Relaxed point defects in Ag2CdGeTe3Se (Cm)

Each is one defect in a periodic cell, named by the atoms that it adds and removes. Nearby atoms may have rearranged, and its site needn't be the most stable one. Unless it was free, the lattice is the bulk crystal's, which may come from another functional.

One interstitial Cd atom (Ag12Cd7Ge6Se6Te18, charge +1, atomic moments summing to 0.7 μB), relaxed in r2SCAN+rVV10:
49
Lattice="-4.2892 -8.8463 6.2321 4.2892 -8.8463 -6.2321 8.7866 -4.4231 6.2556" pbc="T T T"
Se 4.234 -8.85 -4.646
Ge 2.263 -8.864 -3.225
Te 2.197 -10.925 -1.662
Te 2.154 -6.786 -1.695
Te 6.526 -11.203 -1.645
Ag 4.331 -11.196 0.013
Ag 4.275 -6.579 -0.012
Ag 0.02 -15.523 0.079
Ag 4.326 -15.315 0.125
Ag 8.656 -10.964 0.063
Te 0.277 -13.187 1.434
Te 4.734 -8.859 1.411
Se 0.292 -8.837 1.402
Te 0.169 -4.513 1.439
Te 4.632 -17.669 1.476
Te 8.953 -13.281 1.48
Se 4.068 -4.448 1.458
Se 4.31 -13.223 1.628
Se 8.682 -8.861 1.592
Ge -1.692 -8.844 2.793
Cd 6.236 -4.424 2.877
Cd 2.256 -17.674 3.041
Ge 2.36 -13.261 3.033
Cd 2.418 -8.853 3.018
Ge 6.763 -8.877 3.037
Ge 2.241 -4.436 3.031
Ge 6.711 -17.671 3.056
Cd 6.59 -13.262 3.092
Te 6.568 -19.808 4.613
Te 2.203 -15.324 4.602
Te 2.165 -11.189 4.587
Te -2.08 -10.918 4.558
Te -2.022 -6.775 4.571
Te 6.533 -6.748 4.592
Te 2.18 -6.506 4.599
Te 6.513 -15.627 4.659
Te 6.466 -10.9 4.659
Ag 8.703 -11.197 6.135
Ag 8.744 -15.344 6.165
Ag 4.302 -15.579 6.341
Ag 0.008 -11.118 6.302
Ag 4.242 -10.979 6.349
Ag 4.326 -6.73 6.277
Ag 8.729 -6.602 6.338
Te 4.591 -13.271 7.785
Se 4.317 -8.833 7.815
Cd 6.674 -17.71 9.234
Cd 6.573 -8.837 9.257
Cd 4.496 -13.273 10.779

One interstitial Ge atom (Ag12Cd6Ge7Se6Te18, charge +1, atomic moments summing to 0.7 μB), loosely relaxed in r2SCAN+rVV10:
49
Lattice="-4.2892 -8.8463 6.2321 4.2892 -8.8463 -6.2321 8.7866 -4.4231 6.2556" pbc="T T T"
Se 4.244 -8.881 -4.583
Ge 2.258 -8.876 -3.2
Te 2.171 -10.954 -1.655
Te 2.152 -6.775 -1.694
Te 6.526 -11.226 -1.624
Ag 4.315 -11.191 0.01
Ag 8.697 -10.948 0.024
Ag 4.282 -6.598 -0.017
Ag -0.013 -15.596 0.102
Ag 4.349 -15.302 0.092
Te 0.278 -13.233 1.43
Se 0.327 -8.851 1.383
Te 4.698 -8.866 1.421
Te 0.151 -4.532 1.44
Se 4.047 -4.45 1.446
Te 4.621 -17.654 1.469
Te 8.973 -13.261 1.465
Se 4.294 -13.226 1.622
Se 8.678 -8.855 1.577
Ge -1.673 -8.846 2.754
Cd 6.218 -4.331 2.873
Ge 6.704 -17.616 3.036
Ge 2.352 -13.276 3.038
Cd 2.402 -8.874 3.048
Ge 6.754 -8.874 3.014
Ge 2.231 -4.442 3.026
Cd 2.275 -17.684 3.083
Cd 6.601 -13.24 3.057
Te -2.113 -10.873 4.534
Te 6.568 -6.725 4.531
Te 6.613 -19.724 4.581
Te 6.501 -15.586 4.643
Te 2.223 -15.321 4.629
Te 2.156 -11.215 4.614
Te 6.458 -10.89 4.64
Te -2.037 -6.865 4.58
Te 2.211 -6.513 4.61
Ag 8.689 -11.215 6.122
Ag 8.715 -15.378 6.184
Ag -0.015 -11.114 6.297
Ag 4.261 -10.944 6.34
Ag 4.388 -6.722 6.254
Ag 4.329 -15.533 6.377
Ag 8.695 -6.609 6.381
Te 4.588 -13.226 7.835
Se 4.329 -8.808 7.82
Cd 6.669 -17.704 9.222
Cd 6.578 -8.889 9.284
Ge 4.492 -13.338 10.796

Se in place of one Ag atom (Ag11Cd6Ge6Se7Te18, charge +1), loosely relaxed in r2SCAN+rVV10:
48
Lattice="-4.2892 -8.8463 6.2321 4.2892 -8.8463 -6.2321 8.7866 -4.4231 6.2556" pbc="T T T"
Se 4.255 -8.905 -4.519
Ge 2.247 -8.922 -3.144
Te 6.485 -11.204 -1.658
Te 2.229 -11.051 -1.663
Te 2.137 -6.862 -1.559
Ag 4.047 -15.325 -0.201
Ag 8.599 -10.924 0.03
Ag 4.327 -11.188 0.106
Ag 4.287 -6.431 0.096
Te 4.726 -17.617 1.339
Te 9.036 -13.272 1.414
Te 4.674 -8.82 1.417
Te 0.362 -4.401 1.361
Se 4.332 -13.354 1.523
Se 0.022 -8.929 1.521
Te 0.185 -13.061 1.613
Se 8.663 -8.853 1.609
Se 4.408 -4.36 1.647
Ge 6.815 -17.621 2.936
Ge -1.922 -8.876 2.933
Cd 2.451 -17.7 3.03
Ge 2.468 -13.297 3.024
Cd 6.65 -13.251 2.973
Ge 6.727 -8.856 3.037
Cd 2.3 -8.838 2.991
Cd -2.006 -4.576 2.956
Ge 2.414 -4.427 3.001
Cd 10.814 -8.886 3.217
Te -2.423 -6.892 4.497
Te 6.551 -19.688 4.588
Te 6.512 -15.605 4.553
Te 2.146 -15.355 4.572
Te 2.187 -11.217 4.563
Te -2.161 -10.873 4.616
Te 6.548 -10.929 4.597
Te 6.533 -6.78 4.603
Te 2.125 -6.482 4.575
Ag 8.735 -15.353 6.065
Ag 4.294 -15.657 6.229
Ag 4.323 -10.921 6.25
Ag 4.28 -6.728 6.211
Ag -0.007 -11.153 6.276
Ag 8.668 -11.21 6.307
Ag 8.683 -6.46 6.252
Se 8.163 -19.866 6.885
Te 4.784 -13.311 7.578
Se 4.458 -8.814 7.766
Cd 2.5 -13.295 9.25

Se in place of one Cd atom (Ag12Cd5Ge6Se7Te18, charge +1, atomic moments summing to 0.7 μB), relaxed in r2SCAN+rVV10:
48
Lattice="-4.2892 -8.8463 6.2321 4.2892 -8.8463 -6.2321 8.7866 -4.4231 6.2556" pbc="T T T"
Se 4.136 -8.791 -4.528
Te 6.637 -11.378 -1.762
Te 2.16 -10.875 -1.655
Te 2.138 -6.769 -1.656
Ag 4.435 -6.576 -0.183
Ag 4.426 -11.133 -0.13
Ag -0.016 -10.918 0.037
Ag 4.199 -15.411 0.108
Ag 8.649 -10.921 0.081
Te 0.272 -4.45 1.319
Te 0.198 -13.288 1.407
Te 4.606 -8.842 1.391
Te 4.724 -17.755 1.517
Te 8.818 -13.279 1.454
Se 4.217 -13.2 1.515
Se 4.293 -4.535 1.52
Se -0.095 -8.815 1.58
Se 8.622 -8.841 1.614
Ge 2.336 -4.606 2.912
Cd 6.458 -13.272 3.018
Ge 2.29 -13.165 2.956
Ge 10.954 -13.235 2.977
Cd 2.223 -8.873 2.971
Ge 6.659 -8.862 3.019
Ge -2.016 -8.808 3.04
Cd -2.032 -4.37 2.989
Ge 6.86 -17.687 3.113
Se 2.894 -17.72 3.342
Te 2.425 -15.207 4.535
Te 6.554 -19.793 4.624
Te 6.59 -15.61 4.645
Te 2.132 -11.162 4.621
Te -2.296 -10.857 4.627
Te 6.494 -10.915 4.603
Te 6.545 -6.795 4.611
Te -2.181 -6.712 4.595
Te 2.113 -6.58 4.618
Ag -0.136 -11.264 6.219
Ag 8.688 -11.236 6.174
Ag 4.319 -6.741 6.216
Ag 8.697 -20.118 6.275
Ag 4.299 -10.864 6.264
Ag 4.456 -15.551 6.404
Ag 8.583 -6.386 6.416
Te 4.691 -13.178 7.703
Se 4.423 -8.804 7.83
Cd 2.282 -13.299 9.23
Cd 6.644 -17.647 9.309

Se in place of one Ge atom (Ag12Cd6Ge5Se7Te18, charge +2), relaxed in r2SCAN+rVV10:
48
Lattice="-4.2892 -8.8463 6.2321 4.2892 -8.8463 -6.2321 8.7866 -4.4231 6.2556" pbc="T T T"
Se 4.445 -8.841 -4.82
Se 2.448 -8.833 -3.2
Te 6.413 -11.225 -1.582
Te 1.876 -10.937 -1.533
Te 1.896 -6.717 -1.52
Ag 4.105 -11.201 -0.049
Ag 8.569 -10.943 0.048
Ag 4.142 -6.49 -0.032
Ag 4.319 -15.342 0.132
Te 4.66 -17.717 1.43
Te 0.286 -13.346 1.445
Te 9.11 -13.285 1.359
Te 4.635 -8.852 1.37
Te 0.288 -4.292 1.471
Se 4.303 -13.219 1.604
Se -0.082 -8.83 1.615
Se 8.658 -8.83 1.556
Se 4.304 -4.452 1.606
Cd 6.674 -13.272 2.945
Cd 2.322 -17.718 3.032
Ge 6.727 -17.722 3.019
Ge -2.024 -8.834 3.041
Cd 2.294 -8.839 2.994
Ge 6.714 -8.841 2.974
Ge 2.38 -13.282 3.052
Ge 2.386 -4.44 3.053
Te 6.61 -10.928 4.54
Te 6.522 -19.755 4.622
Te 6.554 -15.605 4.555
Te 2.144 -15.353 4.628
Te 2.269 -11.19 4.601
Te -2.05 -10.921 4.593
Te -2.061 -6.76 4.606
Te 6.568 -6.801 4.575
Te 2.184 -6.504 4.617
Ag 8.749 -20.053 6.145
Ag 8.756 -6.456 6.129
Ag 4.357 -15.605 6.206
Ag 4.345 -6.805 6.238
Ag 0.096 -11.23 6.274
Ag 4.454 -10.964 6.256
Ag 8.523 -15.417 6.452
Ag 8.551 -11.067 6.484
Te 4.698 -13.295 7.687
Se 4.376 -8.869 7.826
Cd 6.656 -17.688 9.245
Cd 2.328 -13.258 9.261
Cd 6.654 -8.841 9.269

Se in place of one Ge atom (Ag12Cd6Ge5Se7Te18, charge +1, atomic moments summing to 0.7 μB), relaxed in r2SCAN+rVV10:
48
Lattice="-4.2892 -8.8463 6.2321 4.2892 -8.8463 -6.2321 8.7866 -4.4231 6.2556" pbc="T T T"
Se 4.418 -8.837 -4.809
Se 2.412 -8.839 -3.21
Te 6.412 -11.193 -1.607
Te 1.934 -10.954 -1.531
Te 2.001 -6.714 -1.518
Ag 4.148 -11.2 -0.004
Ag 8.567 -10.945 0.031
Ag 4.207 -6.481 0.036
Ag 4.298 -15.35 0.109
Te 8.99 -13.317 1.317
Te 4.67 -17.706 1.436
Te 0.289 -13.343 1.441
Te 4.653 -8.853 1.394
Te 0.276 -4.308 1.461
Se 4.296 -13.244 1.606
Se -0.073 -8.829 1.601
Se 8.671 -8.845 1.566
Se 4.308 -4.42 1.623
Cd 2.307 -17.689 3.013
Ge 6.74 -17.702 3.026
Ge 2.371 -13.271 3.048
Cd 6.654 -13.267 2.965
Ge 6.733 -8.855 2.995
Ge -2.013 -8.848 3.028
Cd 2.285 -8.84 2.989
Ge 2.369 -4.414 3.045
Te 6.518 -19.745 4.619
Te 6.551 -15.606 4.571
Te 2.154 -15.34 4.62
Te 2.25 -11.187 4.594
Te -2.064 -10.927 4.582
Te 6.602 -10.93 4.564
Te -2.085 -6.778 4.592
Te 6.557 -6.805 4.579
Te 2.163 -6.493 4.597
Ag 8.734 -20.041 6.149
Ag 8.755 -6.472 6.137
Ag 4.343 -15.607 6.226
Ag 4.32 -6.837 6.212
Ag 0.075 -11.209 6.277
Ag 4.419 -10.963 6.256
Ag 8.55 -15.413 6.433
Ag 8.601 -11.081 6.436
Te 4.702 -13.291 7.685
Se 4.388 -8.875 7.831
Cd 6.672 -17.705 9.251
Cd 2.335 -13.259 9.276
Cd 6.669 -8.839 9.281

Te in place of one Ag atom (Ag11Cd6Ge6Se6Te19, charge +3), loosely relaxed in r2SCAN+rVV10:
48
Lattice="-4.2892 -8.8463 6.2321 4.2892 -8.8463 -6.2321 8.7866 -4.4231 6.2556" pbc="T T T"
Se 4.302 -9.078 -4.457
Ge 2.28 -8.855 -3.122
Te 6.578 -11.248 -1.551
Te 2.131 -6.754 -1.611
Te 2.139 -10.892 -1.519
Ag 4.352 -11.174 0.035
Ag 4.271 -15.337 0.109
Ag 8.745 -10.961 0.128
Ag 4.221 -6.482 0.116
Te 4.643 -17.713 1.407
Te 9.078 -13.326 1.438
Te 4.682 -8.839 1.414
Te 0.267 -4.502 1.437
Te 0.337 -13.074 1.463
Se 4.378 -13.245 1.591
Se 8.683 -8.836 1.606
Se 4.258 -4.38 1.606
Se -0.09 -8.849 1.67
Ge 6.75 -17.546 2.925
Cd 6.603 -4.628 2.894
Cd 6.705 -13.258 3.008
Ge 6.736 -8.872 3.032
Cd 2.325 -8.833 2.983
Cd 2.395 -17.731 3.149
Ge 2.501 -13.335 3.059
Ge 2.334 -4.427 3.053
Te 6.446 -19.758 4.392
Te 2.155 -11.222 4.514
Te -2.037 -6.652 4.493
Te 6.446 -15.601 4.602
Te 2.105 -15.355 4.622
Te 6.555 -10.933 4.601
Te 6.522 -6.82 4.615
Te 2.122 -6.514 4.592
Te -2.198 -10.9 4.655
Te 8.676 -20.065 6.157
Ag 8.595 -15.192 6.182
Ag 0.007 -11.193 6.23
Ag 4.309 -10.922 6.17
Ag 4.277 -6.755 6.205
Ag 4.232 -15.618 6.294
Ag 8.687 -11.27 6.262
Ag 8.649 -6.609 6.289
Te 4.69 -13.243 7.608
Se 4.372 -8.845 7.746
Cd 6.639 -8.579 9.133
Ge 6.708 -13.346 9.245
Cd 6.643 -17.676 9.305

Te in place of one Ag atom (Ag11Cd6Ge6Se6Te19, charge +1), loosely relaxed in r2SCAN+rVV10:
48
Lattice="-4.2892 -8.8463 6.2321 4.2892 -8.8463 -6.2321 8.7866 -4.4231 6.2556" pbc="T T T"
Se 4.277 -9.002 -4.436
Ge 2.242 -8.978 -3.106
Te 6.476 -11.222 -1.639
Te 2.199 -11.104 -1.63
Te 2.136 -6.897 -1.544
Ag 4.039 -15.309 -0.198
Ag 4.309 -11.184 0.108
Ag 8.589 -10.928 0.052
Ag 4.279 -6.435 0.103
Te 4.713 -17.603 1.308
Te 9.056 -13.284 1.418
Te 4.675 -8.822 1.414
Te 0.357 -4.393 1.356
Se 4.36 -13.345 1.529
Se 0.04 -8.921 1.499
Se 8.668 -8.853 1.613
Se 4.389 -4.352 1.622
Te 0.221 -12.913 1.744
Ge 6.805 -17.601 2.897
Ge -1.898 -8.891 2.915
Cd -2 -4.586 2.948
Cd 6.674 -13.257 2.973
Ge 6.726 -8.863 3.033
Cd 2.3 -8.842 2.988
Ge 2.406 -4.426 2.996
Cd 2.502 -17.709 3.075
Ge 2.523 -13.259 3.059
Cd 10.797 -8.915 3.249
Te 6.458 -19.704 4.453
Te 6.484 -15.613 4.543
Te -2.411 -6.905 4.472
Te 2.135 -15.339 4.567
Te 2.233 -11.185 4.611
Te -2.179 -10.875 4.614
Te 6.559 -10.933 4.592
Te 6.522 -6.771 4.575
Te 2.108 -6.483 4.563
Ag 8.692 -15.355 6.05
Ag 4.268 -15.666 6.227
Ag 4.268 -6.716 6.186
Ag 8.656 -6.461 6.229
Ag 8.669 -11.194 6.309
Ag -0.014 -11.145 6.25
Ag 4.366 -10.906 6.287
Te 8.172 -19.825 6.902
Te 4.814 -13.319 7.55
Se 4.469 -8.783 7.761
Cd 2.502 -13.324 9.175

Te in place of one Ag atom (Ag11Cd6Ge6Se6Te19, charge +2, atomic moments summing to 0.6 μB), loosely relaxed in r2SCAN+rVV10:
48
Lattice="-4.2892 -8.8463 6.2321 4.2892 -8.8463 -6.2321 8.7866 -4.4231 6.2556" pbc="T T T"
Se 4.306 -9.012 -4.476
Ge 2.259 -8.934 -3.125
Te 6.511 -11.214 -1.618
Te 2.191 -11.007 -1.581
Te 2.125 -6.839 -1.595
Ag 4.09 -15.299 -0.108
Ag 4.345 -11.181 0.096
Ag 8.643 -10.945 0.101
Ag 4.249 -6.468 0.075
Te 4.713 -17.613 1.315
Te 9.074 -13.33 1.395
Te 4.687 -8.822 1.419
Te 0.3 -4.418 1.399
Se 4.372 -13.312 1.556
Te 0.291 -13.024 1.57
Se -0.015 -8.86 1.615
Se 8.691 -8.841 1.612
Se 4.331 -4.384 1.596
Ge 6.805 -17.576 2.888
Cd 6.699 -13.249 2.975
Ge -1.988 -8.884 2.995
Ge 6.744 -8.869 3.031
Cd 2.329 -8.827 3.003
Ge 2.376 -4.418 3.004
Cd 2.511 -17.698 3.087
Ge 2.524 -13.29 3.067
Cd 10.886 -8.864 3.167
Te 6.376 -19.726 4.354
Te 6.522 -15.606 4.555
Te 2.144 -15.347 4.594
Te 2.207 -11.201 4.573
Te -2.157 -10.892 4.644
Te 6.572 -10.939 4.589
Te -2.361 -6.818 4.569
Te 6.528 -6.798 4.593
Te 2.096 -6.473 4.577
Ag 8.675 -15.226 6.142
Ag 4.302 -15.66 6.224
Ag 4.358 -10.938 6.242
Ag 4.262 -6.774 6.166
Ag 8.673 -6.514 6.239
Ag 0.018 -11.158 6.267
Ag 8.679 -11.212 6.306
Te 8.099 -19.937 6.72
Te 4.777 -13.308 7.584
Se 4.458 -8.822 7.746
Cd 2.419 -13.405 9.133
Cd 6.72 -8.887 9.238

Te in place of one Cd atom (Ag12Cd5Ge6Se6Te19, charge +2), relaxed in r2SCAN+rVV10:
48
Lattice="-4.2892 -8.8463 6.2321 4.2892 -8.8463 -6.2321 8.7866 -4.4231 6.2556" pbc="T T T"
Se 3.89 -8.846 -4.7
Te 6.511 -11.141 -1.696
Te 2.121 -10.922 -1.598
Te 2.154 -6.768 -1.58
Ag 4.198 -15.355 -0.061
Ag 4.412 -6.543 -0.02
Ag 4.309 -11.119 0.076
Ag 8.59 -10.926 0.098
Te 4.928 -17.609 1.357
Te 0.239 -13.315 1.418
Te 8.85 -13.299 1.426
Te 0.284 -4.41 1.374
Se 4.308 -13.294 1.523
Te 4.649 -8.824 1.491
Se 4.352 -4.394 1.499
Se -0.033 -8.851 1.648
Se 8.681 -8.87 1.658
Te 2.139 -17.733 2.718
Ge 2.356 -13.266 2.912
Ge 2.394 -4.446 2.874
Ge -2.011 -8.866 3.026
Cd -2.022 -4.412 3.036
Ge 6.879 -17.682 3.085
Cd -2.098 -13.259 3.075
Cd 6.539 -13.264 3.073
Ge 10.837 -13.257 3.126
Ge 6.735 -8.856 3.079
Cd 2.262 -8.844 3.076
Te 6.48 -19.765 4.578
Te 6.586 -15.624 4.641
Te 2.359 -15.42 4.563
Te 2.204 -11.306 4.607
Te -2.161 -10.895 4.634
Te 6.573 -10.917 4.647
Te -2.233 -6.783 4.571
Te 6.532 -6.76 4.597
Te 2.199 -6.374 4.602
Ag 8.627 -20.034 6.226
Ag 8.677 -6.505 6.246
Ag 8.702 -15.348 6.342
Ag 8.709 -11.224 6.315
Ag -0.002 -11.073 6.282
Ag 4.34 -10.887 6.258
Ag 4.338 -6.819 6.259
Ag 4.436 -15.625 6.39
Te 4.713 -13.233 7.649
Se 4.489 -8.856 7.849
Cd 2.347 -13.273 9.237

Te in place of one Cd atom (Ag12Cd5Ge6Se6Te19, charge +1, atomic moments summing to 0.6 μB), relaxed in r2SCAN+rVV10:
48
Lattice="-4.2892 -8.8463 6.2321 4.2892 -8.8463 -6.2321 8.7866 -4.4231 6.2556" pbc="T T T"
Se 3.886 -8.878 -4.625
Te 6.576 -11.259 -1.76
Te 2.095 -10.885 -1.595
Te 2.102 -6.753 -1.58
Ag 4.433 -6.502 -0.153
Ag 4.355 -11.049 -0.036
Ag 4.236 -15.416 0.089
Ag 8.636 -10.91 0.077
Te 8.782 -13.289 1.435
Te 4.641 -8.767 1.423
Te 0.294 -4.42 1.395
Te 0.218 -13.267 1.456
Se 4.243 -13.198 1.48
Se 4.359 -4.46 1.521
Se -0.058 -8.804 1.632
Se 8.655 -8.833 1.619
Te 2.249 -18.075 2.55
Ge 2.403 -4.558 2.9
Cd 6.436 -13.281 3.04
Ge 2.34 -13.187 2.97
Ge 6.703 -8.856 3.032
Ge -2.007 -8.841 3.042
Cd 2.267 -8.82 3.02
Ge 6.946 -17.662 3.145
Ge 10.795 -13.231 3.103
Cd -1.982 -4.41 3.098
Te 2.341 -15.307 4.466
Te 6.575 -19.761 4.642
Te 2.192 -11.172 4.602
Te -2.18 -10.885 4.638
Te 6.52 -10.913 4.608
Te -2.181 -6.787 4.636
Te 6.536 -6.775 4.577
Te 2.191 -6.472 4.64
Te 6.581 -15.599 4.673
Ag 4.34 -15.591 6.327
Ag -0.018 -11.154 6.285
Ag 8.651 -11.191 6.279
Ag 4.325 -10.881 6.284
Ag 4.374 -6.827 6.273
Ag 8.649 -6.502 6.268
Ag 8.709 -20.054 6.35
Ag 8.703 -15.327 6.367
Te 4.721 -13.234 7.664
Te 0.687 -8.856 7.662
Se 4.542 -8.851 7.884
Cd 2.353 -13.25 9.25
Cd 6.65 -17.67 9.323

Te in place of one Ge atom (Ag12Cd6Ge5Se6Te19, charge +2), relaxed in r2SCAN+rVV10:
48
Lattice="-4.2892 -8.8463 6.2321 4.2892 -8.8463 -6.2321 8.7866 -4.4231 6.2556" pbc="T T T"
Se 4.544 -8.846 -4.912
Te 2.483 -8.835 -3.182
Te 6.39 -11.212 -1.621
Te 1.866 -11.043 -1.458
Te 1.896 -6.633 -1.439
Ag 4.137 -11.21 -0.008
Ag 8.55 -10.896 -0.016
Ag 4.183 -6.479 0.008
Ag 4.321 -15.337 0.123
Te 9.028 -13.256 1.314
Te 4.708 -17.708 1.413
Te 4.635 -8.853 1.376
Te 0.278 -13.355 1.461
Te 0.291 -4.302 1.458
Se 4.3 -13.24 1.618
Se -0.077 -8.836 1.616
Se 8.654 -8.839 1.561
Se 4.318 -4.43 1.615
Cd 2.385 -17.705 3.014
Ge 6.753 -17.715 3.023
Cd 6.645 -13.283 2.983
Ge 6.711 -8.851 2.981
Ge -2.023 -8.842 3.032
Cd 2.294 -8.845 2.999
Ge 2.39 -4.438 3.041
Ge 2.376 -13.282 3.062
Te 6.58 -10.93 4.548
Te 6.525 -19.758 4.61
Te 6.54 -15.617 4.571
Te 2.143 -15.361 4.62
Te 2.258 -11.192 4.601
Te -2.04 -10.915 4.59
Te -2.053 -6.779 4.601
Te 6.553 -6.803 4.566
Te 2.173 -6.501 4.601
Ag 8.75 -20.015 6.123
Ag 8.754 -6.498 6.096
Ag 4.335 -15.607 6.228
Ag 4.334 -6.799 6.218
Ag 0.092 -11.222 6.281
Ag 4.422 -10.945 6.272
Ag 8.48 -15.427 6.483
Ag 8.496 -11.081 6.496
Te 4.705 -13.286 7.676
Se 4.396 -8.847 7.824
Cd 6.64 -17.658 9.241
Cd 2.344 -13.264 9.257
Cd 6.668 -8.89 9.256

Te in place of one Ge atom (Ag12Cd6Ge5Se6Te19, charge +1, atomic moments summing to 0.7 μB), relaxed in r2SCAN+rVV10:
48
Lattice="-4.2892 -8.8463 6.2321 4.2892 -8.8463 -6.2321 8.7866 -4.4231 6.2556" pbc="T T T"
Se 4.566 -8.846 -4.915
Te 2.451 -8.837 -3.224
Te 6.387 -11.178 -1.636
Te 1.912 -11.057 -1.459
Te 1.976 -6.623 -1.434
Ag 4.167 -11.211 0.025
Ag 8.545 -10.891 -0.021
Ag 4.3 -15.348 0.107
Ag 4.23 -6.472 0.062
Te 8.912 -13.283 1.27
Te 4.72 -17.704 1.418
Te 4.649 -8.855 1.395
Te 0.277 -13.363 1.467
Te 0.277 -4.301 1.46
Se 4.291 -13.262 1.62
Se -0.072 -8.835 1.597
Se 8.667 -8.845 1.574
Se 4.317 -4.406 1.636
Cd 2.385 -17.681 3.002
Ge 6.766 -17.698 3.029
Cd 6.626 -13.276 2.998
Ge -2.008 -8.851 3.021
Cd 2.282 -8.852 2.988
Ge 6.726 -8.862 2.997
Ge 2.37 -4.411 3.042
Ge 2.365 -13.283 3.06
Te 6.521 -19.745 4.613
Te 6.542 -15.617 4.582
Te 2.15 -15.356 4.621
Te 2.239 -11.195 4.594
Te -2.046 -10.921 4.572
Te 6.577 -10.928 4.572
Te -2.07 -6.786 4.581
Te 6.54 -6.806 4.574
Te 2.148 -6.497 4.578
Ag 8.743 -20.008 6.119
Ag 8.756 -6.513 6.092
Ag 4.33 -15.606 6.241
Ag 4.302 -6.832 6.196
Ag 0.071 -11.21 6.284
Ag 4.393 -10.947 6.268
Ag 8.5 -15.436 6.477
Ag 8.537 -11.078 6.474
Te 4.708 -13.283 7.676
Se 4.409 -8.856 7.828
Cd 6.658 -17.681 9.255
Cd 2.35 -13.262 9.273
Cd 6.685 -8.872 9.271

Ag in place of one Se atom (Ag13Cd6Ge6Se5Te18, charge +1), loosely relaxed in r2SCAN+rVV10:
48
Lattice="-4.2892 -8.8463 6.2321 4.2892 -8.8463 -6.2321 8.7866 -4.4231 6.2556" pbc="T T T"
Ag 4.512 -10.393 -3.668
Ge 2.501 -8.883 -3.355
Te 2.023 -6.878 -1.674
Te 6.433 -11.226 -1.619
Te 1.836 -10.84 -1.597
Ag 4.047 -11.155 -0.072
Ag 4.099 -6.527 0.008
Ag 4.406 -15.256 0.102
Ag 8.558 -10.895 0.184
Te 4.677 -8.855 1.348
Te 4.729 -17.671 1.357
Te 9.054 -13.261 1.423
Te 0.231 -13.413 1.504
Se -0.079 -8.787 1.541
Te 0.236 -4.311 1.523
Se 4.355 -13.177 1.598
Se 8.669 -8.764 1.631
Se 4.338 -4.457 1.572
Cd 2.286 -8.879 2.892
Ge 6.746 -17.682 3.035
Ge 2.401 -13.296 2.985
Cd 6.711 -13.238 3.02
Ge -2 -8.835 2.979
Ge 6.705 -8.83 3.019
Ge 2.432 -4.468 3.013
Cd 10.925 -8.928 3.122
Cd 2.667 -17.635 3.215
Cd 10.874 -17.642 3.202
Te 2.165 -11.211 4.514
Te 2.229 -6.54 4.545
Te 6.38 -19.767 4.577
Te 6.519 -15.611 4.591
Te 2.097 -15.324 4.617
Te -2.044 -10.904 4.559
Te 6.501 -10.883 4.597
Te -2.009 -6.812 4.619
Te 6.479 -6.774 4.622
Ag 8.728 -19.718 5.851
Ag 8.773 -6.641 6.032
Ag 4.286 -15.578 6.233
Ag 4.258 -10.924 6.23
Ag 0.053 -11.21 6.305
Ag 8.628 -11.086 6.275
Ag 4.292 -6.755 6.345
Ag 8.49 -15.467 6.518
Te 4.701 -13.247 7.653
Se 4.39 -8.883 7.843
Cd 2.37 -13.288 9.263

Ag in place of one Se atom (Ag13Cd6Ge6Se5Te18, charge -1), relaxed in r2SCAN+rVV10:
48
Lattice="-4.2892 -8.8463 6.2321 4.2892 -8.8463 -6.2321 8.7866 -4.4231 6.2556" pbc="T T T"
Ag 4.469 -10.094 -4.378
Ge 2.354 -8.938 -3.356
Te 6.488 -11.027 -1.683
Te 2.075 -6.854 -1.634
Te 1.976 -10.877 -1.484
Ag 8.715 -10.954 -0.093
Ag 4.184 -15.285 -0.039
Ag 4.264 -11.192 -0.023
Ag 4.262 -6.46 -0.049
Ag 0.536 -16.42 0.877
Te 0.261 -13.605 1.341
Te 4.766 -17.601 1.446
Te 4.596 -8.818 1.376
Te 8.835 -13.222 1.473
Se -0.115 -8.764 1.514
Se 4.247 -13.248 1.601
Se 8.61 -8.894 1.592
Se 4.269 -4.408 1.613
Te 0.126 -4.168 1.557
Cd 2.262 -17.469 2.777
Cd 2.203 -8.785 2.934
Ge 2.294 -13.284 3.005
Cd 6.532 -13.231 3.036
Cd 10.95 -9.025 2.966
Ge -2.022 -8.813 3
Ge 6.655 -8.827 2.997
Ge 2.332 -4.297 3.049
Ge 6.78 -17.679 3.082
Cd 10.817 -17.661 3.275
Te -1.867 -11.005 4.413
Te 2.173 -11.164 4.52
Te 2.122 -6.424 4.547
Te 6.57 -15.586 4.627
Te 6.521 -10.859 4.626
Te 6.409 -6.727 4.56
Te 2.267 -15.295 4.654
Te -2.338 -6.855 4.685
Te 6.799 -19.668 4.77
Ag 8.848 -6.864 5.612
Ag 4.412 -15.623 6.348
Ag 8.69 -10.98 6.316
Ag 4.293 -10.925 6.263
Ag 4.24 -6.707 6.324
Ag 0.098 -11.121 6.391
Ag 8.602 -15.492 6.498
Te 4.635 -13.252 7.718
Se 4.406 -8.839 7.836
Cd 2.27 -13.093 9.342
